Relaxed structures from a DFT study of Te on Si's site at the Lomer edge dislocation in Si (Fd-3m)

They can include metastable forms and reference structures, such as a clean host or a free molecule. Learned potentials proposed many of the starting structures, and made any amorphous part.

The defect in the dipole's cell (Si559Te), relaxed in r2SCAN:
560
Lattice="19.118 -19.3038 -1.9265 19.1181 19.3038 1.9234 0 0 15.3992" pbc="T T T"
Si 19.199 -17.248 -0.001
Si 21.217 -15.868 -0.001
Si 17.396 -15.834 0
Si 15.894 -11.677 -0.001
Si 19.629 -11.738 -0.001
Si 23.463 -11.746 0.003
Si 12.125 -11.552 -0.001
Si 25.444 -10.392 0.01
Si 10.192 -10.289 -0.001
Si 14.05 -10.29 -0.001
Si 17.784 -10.317 -0.001
Si 21.553 -10.348 0
Si 8.273 -6.471 -0.001
Si 12.117 -6.469 -0.001
Si 15.83 -6.307 -0.001
Si 19.534 -6.193 -0.002
Si 23.394 -6.168 0
Si 27.344 -6.037 0.003
Si 31.277 -6.038 0.001
Si 10.195 -5.237 -0.001
Si 6.49 -5.022 -0.001
Si 13.901 -5.021 -0.001
Si 17.583 -4.814 -0.002
Si 21.397 -4.803 -0.001
Si 25.284 -4.739 0.002
Si 33.338 -4.741 0.002
Si 29.31 -4.571 0.021
Si 9.006 -1.245 -0.001
Si 11.388 -1.245 0
Si 5.412 -0.766 0
Si 14.982 -0.765 -0.001
Si 1.541 -0.708 0.001
Si 18.849 -0.708 0
Si 22.713 -0.666 0.001
Si 35.906 -0.663 -0.001
Si 26.635 -0.518 0.018
Si 31.978 -0.517 0.018
Si 18.849 -18.593 1.923
Si 17.583 -14.478 1.923
Si 21.393 -14.5 1.925
Si 19.535 -13.104 1.924
Si 23.394 -13.145 1.926
Si 15.827 -12.989 1.924
Si 10.194 -9.008 1.924
Si 14.052 -9.006 1.924
Si 17.786 -8.981 1.924
Si 21.553 -8.956 1.923
Si 25.449 -8.94 1.923
Si 29.313 -8.931 1.922
Si 8.261 -7.745 1.924
Si 12.127 -7.744 1.924
Si 15.896 -7.62 1.924
Si 19.631 -7.561 1.923
Si 23.473 -7.572 1.924
Si 27.377 -7.489 1.924
Si 10.196 -3.992 1.924
Si 6.584 -3.721 1.924
Si 13.81 -3.72 1.924
Si 17.394 -3.458 1.923
Si 21.216 -3.434 1.924
Si 25.16 -3.339 1.925
Si 33.462 -3.339 1.925
Si 29.309 -3.097 1.932
Si 8.507 -2.478 1.924
Si 11.886 -2.478 1.925
Si 4.986 -2.099 1.925
Si 15.407 -2.098 1.923
Si 19.202 -2.051 1.925
Si 23.057 -2.019 1.922
Si 35.568 -2.018 1.922
Si 27.051 -1.888 1.925
Si 31.569 -1.889 1.925
Si 7.941 1.891 1.925
Si 12.452 1.891 1.925
Si 3.939 2.019 1.925
Si 16.448 2.022 1.924
Si 20.3 2.056 1.925
Si 24.084 2.114 1.929
Si 34.528 2.113 1.927
Si 27.617 2.486 1.924
Si 30.998 2.485 1.925
Si 10.197 3.103 1.925
Si 6.045 3.338 1.925
Si 14.345 3.34 1.926
Si 18.288 3.436 1.925
Si 22.102 3.47 1.928
Si 25.692 3.727 1.924
Si 32.923 3.727 1.923
Si 29.307 3.998 1.924
Si 8.258 7.469 1.927
Si 12.134 7.469 1.928
Si 16.044 7.554 1.932
Si 19.874 7.566 1.924
Si 23.608 7.626 1.923
Si 27.378 7.751 1.923
Si 10.197 8.911 1.931
Si 14.069 8.908 1.938
Si 17.952 8.956 1.926
Si 21.719 8.986 1.924
Si 25.453 9.012 1.923
Si 23.68 12.995 1.923
Si 16.111 13.136 1.926
Si 19.974 13.11 1.924
Si 18.111 14.5 1.925
Si 21.926 14.488 1.924
Si 19.198 -17.249 3.847
Si 21.215 -15.871 3.847
Si 17.395 -15.835 3.845
Si 15.895 -11.676 3.849
Si 19.63 -11.738 3.848
Si 23.47 -11.738 3.848
Si 12.126 -11.552 3.848
Si 25.452 -10.376 3.847
Si 10.192 -10.289 3.849
Si 14.05 -10.29 3.849
Si 17.785 -10.317 3.849
Si 21.555 -10.346 3.848
Si 8.273 -6.47 3.849
Si 12.117 -6.469 3.849
Si 15.83 -6.307 3.849
Si 19.534 -6.193 3.848
Si 23.398 -6.168 3.847
Si 27.348 -6.038 3.847
Si 31.275 -6.04 3.847
Si 10.195 -5.237 3.849
Si 6.49 -5.022 3.849
Si 13.901 -5.021 3.849
Si 17.583 -4.814 3.848
Si 21.398 -4.804 3.848
Si 25.289 -4.741 3.847
Si 33.335 -4.742 3.848
Si 29.312 -4.578 3.847
Si 9.006 -1.246 3.849
Si 11.388 -1.245 3.849
Si 5.411 -0.767 3.85
Si 14.982 -0.765 3.848
Si 1.54 -0.709 3.85
Si 18.849 -0.709 3.848
Si 22.718 -0.668 3.847
Si 35.902 -0.664 3.847
Si 26.652 -0.537 3.848
Si 31.963 -0.535 3.847
Si 7.546 0.541 3.849
Si 12.848 0.542 3.849
Si 3.604 0.666 3.85
Si 16.787 0.671 3.849
Si 20.656 0.713 3.848
Si 24.516 0.776 3.848
Si 34.1 0.775 3.847
Si 28.115 1.248 3.847
Si 30.498 1.249 3.848
Si 21.914 4.826 3.849
Si 25.602 5.029 3.848
Si 33.015 5.03 3.847
Si 29.309 5.245 3.848
Si 19.966 6.202 3.85
Si 23.672 6.314 3.848
Si 27.386 6.477 3.848
Si 31.231 6.477 3.847
Si 17.952 10.348 3.849
Si 21.72 10.322 3.848
Si 25.454 10.296 3.848
Si 14.059 10.362 3.85
Si 19.875 11.742 3.849
Si 23.61 11.683 3.848
Si 22.116 15.844 3.849
Si 18.29 15.87 3.849
Si 20.308 17.251 3.848
Si 10.196 4.564 3.851
Si 6.171 4.735 3.85
Si 14.219 4.736 3.851
Si 18.111 4.802 3.852
Si 8.235 6.026 3.852
Si 12.157 6.027 3.852
Si 16.114 6.158 3.854
Si 16.034 11.733 3.85
Si 12.132 11.814 3.85
Si 18.85 -18.591 5.773
Si 17.581 -14.481 5.772
Si 21.393 -14.501 5.771
Si 19.533 -13.106 5.772
Si 23.394 -13.145 5.769
Si 15.826 -12.99 5.773
Si 10.194 -9.008 5.774
Si 14.052 -9.006 5.774
Si 17.785 -8.981 5.773
Si 21.553 -8.956 5.772
Si 25.448 -8.941 5.772
Si 29.313 -8.931 5.772
Si 8.261 -7.745 5.774
Si 12.127 -7.744 5.774
Si 15.896 -7.62 5.773
Si 19.631 -7.561 5.773
Si 23.472 -7.571 5.771
Si 27.376 -7.489 5.771
Si 10.196 -3.992 5.774
Si 6.584 -3.721 5.774
Si 13.81 -3.72 5.774
Si 17.394 -3.458 5.773
Si 21.216 -3.433 5.772
Si 25.159 -3.338 5.769
Si 33.462 -3.339 5.77
Si 29.309 -3.097 5.762
Si 8.507 -2.478 5.774
Si 11.886 -2.478 5.774
Si 4.986 -2.099 5.775
Si 15.407 -2.097 5.773
Si 19.202 -2.051 5.772
Si 23.056 -2.019 5.773
Si 35.568 -2.018 5.772
Si 27.051 -1.888 5.77
Si 31.569 -1.889 5.77
Si 7.941 1.89 5.774
Si 12.452 1.89 5.774
Si 3.938 2.018 5.774
Si 16.449 2.021 5.773
Si 20.302 2.054 5.772
Si 24.085 2.114 5.768
Si 34.528 2.113 5.766
Si 27.617 2.485 5.769
Si 30.998 2.485 5.77
Si 10.197 3.1 5.774
Si 6.045 3.336 5.774
Si 14.346 3.338 5.774
Si 18.293 3.431 5.773
Si 22.103 3.469 5.77
Si 25.692 3.726 5.771
Si 32.922 3.727 5.771
Si 29.307 3.998 5.771
Si 8.259 7.476 5.774
Si 12.131 7.477 5.774
Si 16.036 7.564 5.774
Si 19.872 7.567 5.774
Si 23.608 7.626 5.773
Si 27.377 7.752 5.773
Si 10.196 8.92 5.774
Si 14.057 8.926 5.774
Si 17.949 8.957 5.774
Si 21.718 8.987 5.773
Si 25.452 9.013 5.773
Si 23.679 12.995 5.773
Si 16.108 13.136 5.774
Si 19.973 13.11 5.774
Si 18.109 14.498 5.774
Si 21.926 14.488 5.773
Si 19.198 -17.249 7.698
Si 21.216 -15.869 7.697
Si 17.394 -15.836 7.697
Si 15.894 -11.678 7.698
Si 19.628 -11.74 7.697
Si 23.463 -11.746 7.692
Si 12.125 -11.553 7.698
Si 25.444 -10.393 7.685
Si 10.192 -10.289 7.699
Si 14.05 -10.291 7.698
Si 17.784 -10.318 7.698
Si 21.552 -10.349 7.695
Si 8.273 -6.471 7.699
Si 12.117 -6.469 7.699
Si 15.83 -6.307 7.698
Si 19.534 -6.193 7.698
Si 23.394 -6.168 7.695
Si 27.344 -6.037 7.692
Si 31.277 -6.038 7.693
Si 10.195 -5.237 7.699
Si 6.49 -5.022 7.699
Si 13.901 -5.021 7.699
Si 17.582 -4.813 7.698
Si 21.396 -4.802 7.697
Si 25.284 -4.738 7.693
Si 33.337 -4.741 7.693
Si 29.31 -4.571 7.672
Si 9.006 -1.245 7.698
Si 11.388 -1.245 7.699
Si 5.411 -0.767 7.699
Si 14.982 -0.765 7.698
Si 1.54 -0.709 7.699
Si 18.849 -0.708 7.698
Si 22.713 -0.666 7.696
Si 35.905 -0.663 7.694
Si 26.634 -0.518 7.677
Si 31.978 -0.517 7.677
Si 7.546 0.541 7.699
Si 12.848 0.542 7.698
Si 3.604 0.666 7.699
Si 16.787 0.671 7.697
Si 20.656 0.715 7.697
Si 24.504 0.788 7.69
Si 34.111 0.785 7.69
Si 28.114 1.252 7.695
Si 30.498 1.253 7.696
Si 10.196 4.563 7.697
Si 6.17 4.735 7.698
Si 14.22 4.735 7.697
Si 18.112 4.8 7.695
Si 21.918 4.822 7.696
Si 25.602 5.028 7.696
Si 33.015 5.029 7.696
Si 29.309 5.244 7.696
Si 8.235 6.026 7.696
Si 12.157 6.027 7.696
Si 16.115 6.157 7.694
Si 19.968 6.199 7.697
Si 23.673 6.313 7.697
Si 27.387 6.476 7.697
Si 31.231 6.477 7.696
Si 17.952 10.348 7.699
Si 21.72 10.322 7.698
Si 25.454 10.296 7.698
Si 14.059 10.362 7.698
Si 16.034 11.733 7.698
Si 19.875 11.742 7.698
Si 23.61 11.683 7.698
Si 12.132 11.814 7.697
Si 22.116 15.844 7.698
Si 18.29 15.87 7.698
Si 20.307 17.251 7.698
Si 29.297 -2.877 9.39
Si 18.848 -18.592 9.623
Si 17.581 -14.481 9.623
Si 21.394 -14.499 9.622
Si 19.533 -13.105 9.623
Si 23.396 -13.142 9.621
Si 15.827 -12.99 9.623
Si 10.194 -9.009 9.623
Si 14.051 -9.007 9.623
Si 17.784 -8.982 9.623
Si 21.549 -8.958 9.621
Si 25.427 -8.963 9.61
Si 29.313 -8.949 9.618
Si 8.261 -7.746 9.624
Si 12.127 -7.745 9.623
Si 15.895 -7.62 9.623
Si 19.628 -7.561 9.622
Si 23.467 -7.572 9.618
Si 27.357 -7.533 9.579
Si 10.196 -3.992 9.624
Si 6.584 -3.721 9.624
Si 13.809 -3.719 9.623
Si 17.393 -3.458 9.622
Si 21.214 -3.432 9.621
Si 25.154 -3.336 9.613
Si 33.462 -3.339 9.614
Si 8.507 -2.478 9.623
Si 11.886 -2.478 9.624
Si 4.986 -2.099 9.624
Si 15.407 -2.097 9.623
Si 19.202 -2.05 9.622
Si 23.055 -2.016 9.619
Si 35.569 -2.016 9.619
Si 27.018 -1.846 9.607
Si 31.594 -1.847 9.605
Si 7.941 1.891 9.623
Si 12.452 1.891 9.623
Si 3.938 2.019 9.624
Si 16.45 2.021 9.623
Si 20.302 2.055 9.623
Si 24.087 2.113 9.62
Si 34.526 2.112 9.619
Si 27.616 2.487 9.619
Si 30.998 2.486 9.62
Si 10.197 3.103 9.622
Si 6.045 3.338 9.623
Si 14.346 3.339 9.622
Si 18.29 3.435 9.623
Si 22.105 3.468 9.622
Si 25.692 3.728 9.622
Si 32.922 3.728 9.621
Si 29.308 3.999 9.621
Si 8.258 7.469 9.62
Si 12.134 7.469 9.62
Si 16.045 7.554 9.616
Si 19.875 7.564 9.622
Si 23.609 7.625 9.622
Si 27.378 7.75 9.622
Si 10.197 8.911 9.616
Si 14.069 8.908 9.61
Si 17.953 8.954 9.622
Si 21.72 8.986 9.622
Si 25.453 9.011 9.622
Si 23.68 12.995 9.623
Si 16.111 13.136 9.622
Si 19.974 13.11 9.623
Si 18.111 14.5 9.622
Si 21.926 14.488 9.623
Si 19.199 -17.248 11.548
Si 21.216 -15.869 11.547
Si 17.394 -15.836 11.548
Si 15.894 -11.678 11.548
Si 19.63 -11.739 11.548
Si 23.467 -11.741 11.547
Si 12.126 -11.553 11.548
Si 25.45 -10.383 11.547
Si 10.192 -10.289 11.549
Si 14.05 -10.291 11.548
Si 17.785 -10.317 11.548
Si 21.554 -10.347 11.547
Si 8.275 -6.471 11.549
Si 12.116 -6.47 11.548
Si 15.825 -6.308 11.548
Si 31.543 -6.26 11.547
Si 19.522 -6.195 11.548
Si 23.366 -6.176 11.547
Si 27.083 -6.243 11.547
Si 10.195 -5.237 11.549
Si 6.493 -5.022 11.549
Si 13.898 -5.02 11.548
Si 17.576 -4.814 11.548
Si 21.376 -4.797 11.548
Si 25.231 -4.729 11.547
Si 33.393 -4.736 11.547
Te 29.308 -4.553 11.545
Si 9.006 -1.245 11.548
Si 11.388 -1.245 11.549
Si 5.411 -0.767 11.549
Si 14.983 -0.765 11.548
Si 1.538 -0.709 11.549
Si 18.852 -0.71 11.548
Si 22.721 -0.668 11.548
Si 35.9 -0.664 11.546
Si 26.645 -0.52 11.547
Si 31.964 -0.519 11.547
Si 7.546 0.542 11.549
Si 12.847 0.543 11.548
Si 3.603 0.667 11.55
Si 16.788 0.671 11.548
Si 20.658 0.713 11.548
Si 24.51 0.788 11.548
Si 34.105 0.784 11.546
Si 28.115 1.257 11.546
Si 30.496 1.259 11.547
Si 10.196 4.564 11.547
Si 6.17 4.734 11.548
Si 14.22 4.735 11.548
Si 18.111 4.804 11.548
Si 21.919 4.821 11.548
Si 25.602 5.028 11.547
Si 33.015 5.029 11.547
Si 29.309 5.244 11.547
Si 8.235 6.025 11.547
Si 12.158 6.026 11.547
Si 16.111 6.162 11.547
Si 19.969 6.199 11.548
Si 23.673 6.313 11.547
Si 27.387 6.476 11.547
Si 31.231 6.477 11.546
Si 14.082 10.337 11.533
Si 17.957 10.345 11.547
Si 21.723 10.321 11.547
Si 25.455 10.295 11.547
Si 16.041 11.732 11.544
Si 19.879 11.742 11.547
Si 23.612 11.682 11.547
Si 12.157 11.764 11.503
Si 22.117 15.844 11.548
Si 18.292 15.87 11.547
Si 20.308 17.253 11.547
Si 18.851 -18.591 13.473
Si 17.582 -14.481 13.474
Si 21.394 -14.499 13.473
Si 19.534 -13.105 13.473
Si 23.396 -13.142 13.473
Si 15.827 -12.99 13.474
Si 10.194 -9.009 13.474
Si 14.051 -9.007 13.473
Si 17.784 -8.982 13.473
Si 21.549 -8.958 13.474
Si 25.427 -8.964 13.485
Si 29.313 -8.949 13.476
Si 8.261 -7.746 13.474
Si 12.127 -7.745 13.473
Si 15.895 -7.62 13.473
Si 19.628 -7.561 13.473
Si 23.467 -7.572 13.476
Si 27.357 -7.534 13.515
Si 10.196 -3.992 13.474
Si 6.584 -3.721 13.474
Si 13.809 -3.719 13.474
Si 17.393 -3.458 13.473
Si 21.214 -3.432 13.474
Si 25.154 -3.336 13.481
Si 33.462 -3.339 13.48
Si 8.507 -2.477 13.474
Si 11.886 -2.478 13.474
Si 4.986 -2.099 13.475
Si 15.407 -2.097 13.473
Si 19.202 -2.05 13.474
Si 23.055 -2.016 13.477
Si 35.569 -2.015 13.473
Si 27.018 -1.847 13.488
Si 31.594 -1.848 13.489
Si 7.941 1.891 13.474
Si 12.452 1.891 13.474
Si 3.938 2.019 13.474
Si 16.45 2.021 13.473
Si 20.303 2.055 13.473
Si 24.087 2.113 13.476
Si 34.526 2.112 13.474
Si 27.616 2.487 13.473
Si 30.998 2.486 13.475
Si 10.197 3.104 13.473
Si 6.045 3.338 13.474
Si 14.346 3.339 13.474
Si 18.29 3.435 13.473
Si 22.105 3.468 13.475
Si 25.692 3.728 13.473
Si 32.922 3.728 13.472
Si 29.308 3.999 13.473
Si 8.257 7.469 13.473
Si 12.134 7.47 13.473
Si 16.039 7.562 13.474
Si 19.874 7.565 13.473
Si 23.608 7.625 13.473
Si 27.378 7.75 13.473
Si 10.196 8.909 13.473
Si 14.059 8.922 13.474
Si 17.951 8.957 13.474
Si 21.719 8.986 13.473
Si 25.453 9.012 13.473
Si 23.685 12.995 13.472
Si 16.144 13.129 13.473
Si 19.988 13.108 13.473
Si 18.132 14.502 13.473
Si 21.935 14.489 13.473
Si 29.298 -2.881 13.698
Si 7.547 0.542 15.399
Si 12.847 0.543 15.399
Si 3.604 0.667 15.4
Si 16.787 0.671 15.399
Si 20.655 0.716 15.399
Si 24.504 0.788 15.406
Si 34.111 0.785 15.403
Si 28.114 1.252 15.398
Si 30.498 1.253 15.399
Si 10.196 4.564 15.4
Si 6.17 4.734 15.399
Si 14.22 4.735 15.399
Si 18.11 4.804 15.399
Si 21.918 4.822 15.4
Si 25.602 5.028 15.398
Si 33.015 5.029 15.398
Si 29.309 5.244 15.398
Si 8.235 6.025 15.4
Si 12.157 6.026 15.4
Si 16.111 6.162 15.4
Si 19.968 6.2 15.399
Si 23.673 6.313 15.398
Si 27.387 6.476 15.398
Si 31.231 6.477 15.397
Si 14.081 10.337 15.415
Si 17.957 10.346 15.4
Si 21.723 10.321 15.398
Si 25.455 10.296 15.398
Si 16.04 11.732 15.402
Si 19.879 11.742 15.399
Si 23.612 11.683 15.398
Si 12.157 11.764 15.443
Si 22.117 15.844 15.398
Si 18.292 15.87 15.4
Si 20.308 17.253 15.398
